Relaxed structures: I-42m Cu2CdGeSe4(001) on Fm-3m SrO(100)

2 cells of Cu2CdGeSe4(001) on 5 of SrO(100), with [110] along [01-3]; the film is strained by +0.0% and +0.0% in the plane and +0.0% along its normal. The learned potential PET-MAD placed the film on the substrate, for up to three pairs of terminations. DFT then relaxed up to 6 Å on each side of the interface, with the rest of the substrate held and the rest of the film rigid, and the same atoms of each slab alone.

The interface (8 Cd, 16 Cu, 8 Ge, 35 O, 32 Se and 35 Sr atoms), relaxed in r2SCAN+rVV10:
134
Lattice="3.6408 7.2816 0 -7.2816 3.6408 0 0 0 51.2" pbc="T T F"
Sr 0 0 6.549
Sr -3.641 3.641 6.549
Sr 0 3.641 6.549
Sr -3.641 7.282 6.549
Sr 0 7.282 6.549
O -1.821 1.816 6.62
O -5.462 5.457 6.62
O -1.822 5.457 6.62
O 1.819 5.457 6.62
O -1.822 9.098 6.62
O -0.001 0.001 9.1
Sr -1.82 1.822 9.099
O -3.642 3.642 9.1
O -0.001 3.642 9.1
Sr -5.461 5.463 9.099
Sr -1.82 5.463 9.099
Sr 1.821 5.463 9.099
O -3.642 7.283 9.1
O -0.001 7.283 9.1
Sr -1.82 9.104 9.099
Sr 0 0 11.68
O -1.82 1.82 11.68
Sr -3.641 3.641 11.68
Sr 0 3.641 11.68
O -5.461 5.461 11.68
O -1.82 5.461 11.68
O 1.82 5.461 11.68
Sr -3.641 7.282 11.68
Sr 0 7.282 11.68
O -1.82 9.102 11.68
O 0 0 14.255
Sr -1.82 1.82 14.255
O -3.641 3.641 14.255
O 0 3.641 14.255
Sr -5.461 5.461 14.255
Sr -1.82 5.461 14.255
Sr 1.82 5.461 14.255
O -3.641 7.282 14.255
O 0 7.282 14.255
Sr -1.82 9.102 14.255
Sr 0 0 16.829
O -1.82 1.82 16.829
Sr -3.641 3.641 16.829
Sr 0 3.641 16.829
O -5.461 5.461 16.829
O -1.82 5.461 16.829
O 1.82 5.461 16.829
Sr -3.641 7.282 16.829
Sr 0 7.282 16.829
O -1.82 9.102 16.829
O 0 0 19.4
Sr -1.815 1.823 19.38
O -0.008 3.65 19.434
O -3.627 3.655 19.419
Sr -5.453 5.461 19.397
Sr -1.821 5.461 19.429
Sr 1.811 5.461 19.397
O -3.633 7.272 19.434
O -0.015 7.266 19.42
Sr -1.827 9.098 19.38
O -1.808 1.808 21.807
O -1.835 9.112 21.807
Sr -0.001 0 21.94
O -5.429 5.455 21.854
O 1.787 5.467 21.854
Sr -3.693 3.577 21.959
Sr 0.034 3.562 21.991
O -1.821 5.459 22.027
Sr 0.05 7.343 21.962
Sr -3.676 7.359 21.992
Cu -1.829 5.454 23.923
Se 0.772 2.09 25.041
Se -4.447 8.817 25.039
Se -2.621 3.539 25.08
Se -1.052 7.375 25.081
Cu 3.623 7.274 25.163
Cd -4.566 4.555 26.537
Cd 0.889 6.349 26.537
Ge -0.944 2.79 26.599
Ge -2.732 8.116 26.599
Se -1.763 1.046 28.056
Se -0.078 4.439 28.104
Se -3.598 6.466 28.104
Se -1.915 9.86 28.057
Cu 1.804 3.634 29.344
Cu 3.622 7.274 29.326
Cu -0.017 9.095 29.319
Cu -1.838 5.453 29.353
Se -2.889 3.703 30.595
Se -6.247 5.383 30.593
Se 2.573 5.523 30.595
Se -0.786 7.204 30.593
Cd -0.93 2.717 32.09
Ge -4.569 4.54 32.091
Ge 0.892 6.36 32.091
Cd -2.75 8.178 32.09
Se -5.417 2.862 33.585
Se 0.044 4.682 33.585
Se -3.731 6.219 33.587
Se 1.731 8.04 33.587
Cu 1.799 3.634 34.847
Cu -0.021 9.095 34.847
Cu -1.842 5.455 34.851
Cu 3.619 7.275 34.851
Se 0.752 1.882 36.112
Se -2.606 3.563 36.11
Se -1.068 7.344 36.112
Se -4.427 9.024 36.11
Ge -0.928 2.719 37.608
Cd -4.571 4.538 37.607
Cd 0.891 6.358 37.607
Ge -2.749 8.181 37.608
Se -1.776 1.041 39.102
Se -0.09 4.399 39.104
Se -3.597 6.503 39.102
Se -1.91 9.86 39.104
Cu 1.798 3.635 40.368
Cu -1.841 5.455 40.364
Cu 3.62 7.275 40.364
Cu -0.022 9.096 40.368
Se -2.884 3.695 41.614
Se -6.255 5.393 41.613
Se 2.577 5.515 41.614
Se -0.793 7.213 41.613
Ge -4.569 4.543 43.105
Ge 0.892 6.364 43.105
Cd -0.928 2.724 43.176
Cd -2.749 8.185 43.176
Se -5.564 2.992 44.632
Se -0.103 4.812 44.632
Se -3.584 6.102 44.629
Se 1.878 7.923 44.629
Cu 1.795 3.632 44.684
Cu -0.026 9.093 44.684

The strained slab of I-42m Cu2CdGeSe4(001) alone (8 Cd, 16 Cu, 8 Ge and 32 Se atoms), relaxed in r2SCAN+rVV10:
64
Lattice="3.6408 7.2816 0 -7.2816 3.6408 0 0 0 33.6" pbc="T T F"
Cu -1.836 5.453 6.933
Cu 3.626 7.274 6.933
Se 0.799 2.074 7.003
Se -2.654 3.372 7.003
Se -1.022 7.535 7.003
Se -4.474 8.834 7.003
Ge -0.929 2.72 8.543
Cd -4.572 4.539 8.48
Cd 0.89 6.359 8.48
Ge -2.75 8.181 8.543
Se -1.768 1.026 10.033
Se -0.092 4.412 10.034
Se -3.588 6.487 10.032
Se -1.913 9.874 10.034
Cu 1.802 3.631 11.28
Cu -1.84 5.451 11.291
Cu 3.621 7.271 11.291
Cu -0.018 9.092 11.28
Se -2.892 3.7 12.546
Se -6.25 5.381 12.544
Se 2.57 5.521 12.546
Se -0.789 7.201 12.544
Cd -0.933 2.715 14.041
Ge -4.572 4.538 14.042
Ge 0.889 6.358 14.042
Cd -2.753 8.176 14.041
Se -5.42 2.859 15.536
Se 0.041 4.68 15.536
Se -3.734 6.217 15.538
Se 1.728 8.037 15.538
Cu 1.796 3.632 16.798
Cu -1.845 5.453 16.802
Cu 3.616 7.273 16.802
Cu -0.024 9.093 16.798
Se 0.749 1.88 18.063
Se -2.609 3.561 18.061
Se -1.071 7.341 18.063
Se -4.43 9.022 18.061
Ge -0.931 2.717 19.559
Cd -4.574 4.535 19.558
Cd 0.888 6.356 19.558
Ge -2.752 8.178 19.559
Se -1.779 1.039 21.053
Se -0.093 4.396 21.055
Se -3.6 6.5 21.053
Se -1.913 9.858 21.055
Cu 1.796 3.632 22.319
Cu -1.845 5.452 22.315
Cu 3.617 7.273 22.315
Cu -0.025 9.093 22.319
Se -2.887 3.692 23.565
Se -6.258 5.391 23.564
Se 2.574 5.513 23.565
Se -0.796 7.211 23.564
Cd -0.931 2.722 25.127
Ge -4.572 4.541 25.056
Ge 0.889 6.362 25.056
Cd -2.752 8.183 25.127
Se -5.567 2.99 26.583
Cu 1.792 3.629 26.635
Se -0.106 4.81 26.583
Se -3.587 6.1 26.58
Se 1.875 7.92 26.58
Cu -0.029 9.091 26.635
